Relaxed crystal structures

Sc3Ni5B2 (P4/mbm), relaxed in r2SCAN:
{"group": "P4/mbm", "cell": {"a": 8.83, "c": 3.153}, "sites": [["Sc", "2a", 0, 0, 0], ["Sc", "4g", 0.1756, 0.6756, 0], ["Ni", "2c", 0, 0.5, 0.5], ["Ni", "8j", 0.0699, 0.2331, 0.5], ["B", "4g", 0.6186, 0.1186, 0]]}

LuNi3B2 (P6/mmm), relaxed in r2SCAN:
{"group": "P6/mmm", "cell": {"a": 4.873, "c": 3.123}, "sites": [["Lu", "1a", 0, 0, 0], ["Ni", "3g", 0.5, 0, 0.5], ["B", "2c", "1/3", "2/3", 0]]}

LuNi3B2 (Cmmm), relaxed in r2SCAN:
{"group": "Cmmm", "cell": {"a": 6.151, "b": 9.752, "c": 8.483}, "sites": [["Lu", "2a", 0, 0, 0], ["Lu", "2b", 0.5, 0, 0], ["Lu", "4j", 0, 0.244, 0.5], ["Ni", "4e", 0.25, 0.25, 0], ["Ni", "4h", 0.2089, 0, 0.5], ["Ni", "16r", 0.2207, 0.3752, 0.2513], ["B", "4k", 0, 0, 0.3105], ["B", "4l", 0, 0.5, 0.3799], ["B", "8n", 0, 0.2296, 0.173]]}

HfNiB (Pnma), relaxed in r2SCAN:
{"group": "Pnma", "cell": {"a": 5.959, "b": 3.41, "c": 7.006}, "sites": [["Hf", "4c", 0.0272, 0.25, 0.1832], ["Ni", "4c", 0.1426, 0.25, 0.556], ["B", "4c", 0.7712, 0.25, 0.6132]]}

Sc3Ni7B2 (P63/mmc), relaxed in PBEsol:
{"group": "P6_3/mmc", "cell": {"a": 4.854, "c": 13.803}, "sites": [["Sc", "2c", "1/3", "2/3", 0.25], ["Sc", "4f", "1/3", "2/3", 0.0332], ["Ni", "2a", 0, 0, 0], ["Ni", "12k", 0.8337, 0.6674, 0.1454], ["B", "2b", 0, 0, 0.25], ["B", "2d", "1/3", "2/3", 0.75]]}

Sc3Ni7B2 (R-3m), relaxed in r2SCAN:
{"group": "R-3m", "cell": {"a": 4.894, "c": 20.687}, "sites": [["Sc", "3a", 0, 0, 0], ["Sc", "6c", 0, 0, 0.1437], ["Ni", "3b", 0, 0, 0.5], ["Ni", "18h", 0.4995, 0.5005, 0.0692], ["B", "6c", 0, 0, 0.3328]]}

Sc3Ni7B2 (Cmmm), relaxed in r2SCAN:
{"group": "Cmmm", "cell": {"a": 3.578, "b": 22.995, "c": 3.504}, "sites": [["Sc", "2c", 0.5, 0, 0.5], ["Sc", "4j", 0, 0.3216, 0.5], ["Ni", "2a", 0, 0, 0], ["Ni", "4i", 0, 0.4145, 0], ["Ni", "4j", 0, 0.0854, 0.5], ["Ni", "4i", 0, 0.2185, 0], ["B", "4i", 0, 0.1304, 0]]}

Y3Ni7B2 (Cmmm), relaxed in r2SCAN:
{"group": "Cmmm", "cell": {"a": 3.715, "b": 23.655, "c": 3.682}, "sites": [["Y", "2c", 0.5, 0, 0.5], ["Y", "4j", 0, 0.3207, 0.5], ["Ni", "2a", 0, 0, 0], ["Ni", "4i", 0, 0.4136, 0], ["Ni", "4j", 0, 0.0866, 0.5], ["Ni", "4i", 0, 0.2184, 0], ["B", "4i", 0, 0.1278, 0]]}
